Relaxed crystal structures

GaSe (R-3m), relaxed in HSE06:
{"group": "R-3m", "cell": {"a": 3.793, "c": 26.887}, "sites": [["Ga", "6c", 0, 0, 0.0455], ["Se", "6c", 0, 0, 0.2453]]}

Ga2Se5 (I4/m), relaxed in HSE06:
{"group": "I4/m", "cell": {"a": 7.448, "c": 6.469}, "sites": [["Ga", "4d", 0, 0.5, 0.25], ["Se", "2a", 0, 0, 0], ["Se", "8h", 0.1613, 0.3168, 0]]}

Ga2Se5 (C2), relaxed in HSE06:
{"group": "C2", "cell": {"a": 13.923, "b": 3.886, "c": 10.09, "beta": 129.94}, "sites": [["Ga", "4c", 0.3719, 0, 0.6091], ["Se", "2a", 0, 0.1093, 0], ["Se", "4c", 0.181, -0.0018, 0.5797], ["Se", "4c", 0.431, -0.0142, 0.1121]]}

GaSe (Fd-3m), relaxed in HSE06:
{"group": "Fd-3m", "origin": 2, "cell": {"a": 14.761}, "sites": [["Ga", "32e", 0.0478, 0.0478, 0.0478], ["Se", "32e", 0.2154, 0.2154, 0.2154]]}

Ga5Se6 (P-3), relaxed in HSE06:
{"group": "P-3", "cell": {"a": 6.71, "c": 15.075}, "sites": [["Ga", "2c", 0, 0, 0.0838], ["Ga", "2d", "1/3", "2/3", 0.0434], ["Ga", "6g", 0.3289, -0.0026, 0.2948], ["Se", "6g", 0.3504, 0.0184, 0.1399], ["Se", "6g", 0.6643, 0, 0.3668]]}

GaSe2 (I41), relaxed in r2SCAN:
{"group": "I4_1", "cell": {"a": 7.891, "c": 10.585}, "sites": [["Ga", "8b", 0.0288, 0.205, 0], ["Se", "8b", 0.233, -0.0314, -0.0252], ["Se", "8b", 0.1353, 0.4365, -0.1175]]}

Ga2Se5 (Pnn2), relaxed in HSE06:
{"group": "Pnn2", "cell": {"a": 17.631, "b": 5.469, "c": 3.885}, "sites": [["Ga", "4c", 0.1896, 0.0047, 0.5], ["Se", "2a", 0, 0, 0.1411], ["Se", "4c", 0.1895, -0.2752, 0.0002], ["Se", "4c", 0.0774, 0.244, 0.5073]]}

GaSe (R-3m), relaxed in HSE06:
{"group": "R-3m", "cell": {"a": 12.111, "c": 9.892}, "sites": [["Ga", "18h", -0.1149, 0.1149, 0.1088], ["Se", "18h", 0.1172, -0.1172, 0.1453]]}

Ga2Se3 (C2/m), relaxed in HSE06:
{"group": "C2/m", "cell": {"a": 6.752, "b": 11.739, "c": 7.912, "beta": 95.03}, "sites": [["Ga", "8j", 0.1766, 0.3471, -0.1294], ["Se", "8j", 0.1905, 0.3415, 0.1862], ["Se", "4i", -0.1861, 0, -0.2691]]}

GaSe3 (P-1), relaxed in HSE06:
{"group": "P-1", "cell": {"a": 6.815, "b": 6.771, "c": 13.243, "alpha": 88, "beta": 85.21, "gamma": 119.74}, "sites": [["Ga", "2i", 0.5541, 0.708, -0.0777], ["Ga", "2i", -0.1375, -0.6789, -0.0773], ["Se", "2i", 0.4812, 0.6607, 0.1115], ["Se", "2i", -0.1986, -0.7024, 0.1118], ["Se", "2i", -0.1199, 0.0292, -0.16], ["Se", "2i", -0.2818, 0.3714, 0.5475], ["Se", "2i", 0.257, 0.2881, 0.403], ["Se", "2i", -0.3225, -0.1419, 0.4496]]}

GaSe3 (P-1), relaxed in HSE06:
{"group": "P-1", "cell": {"a": 6.811, "b": 6.753, "c": 13.08, "alpha": 82.95, "beta": 81.76, "gamma": 119.78}, "sites": [["Ga", "2i", 0.575, 0.7329, -0.0818], ["Ga", "2i", -0.116, -0.6531, -0.0808], ["Se", "2i", 0.4524, 0.6268, 0.1156], ["Se", "2i", -0.2294, -0.7406, 0.1162], ["Se", "2i", -0.0755, 0.0819, -0.1686], ["Se", "2i", -0.2777, 0.196, 0.5975], ["Se", "2i", 0.2943, 0.1376, 0.4463], ["Se", "2i", -0.6925, -0.3746, 0.5595]]}
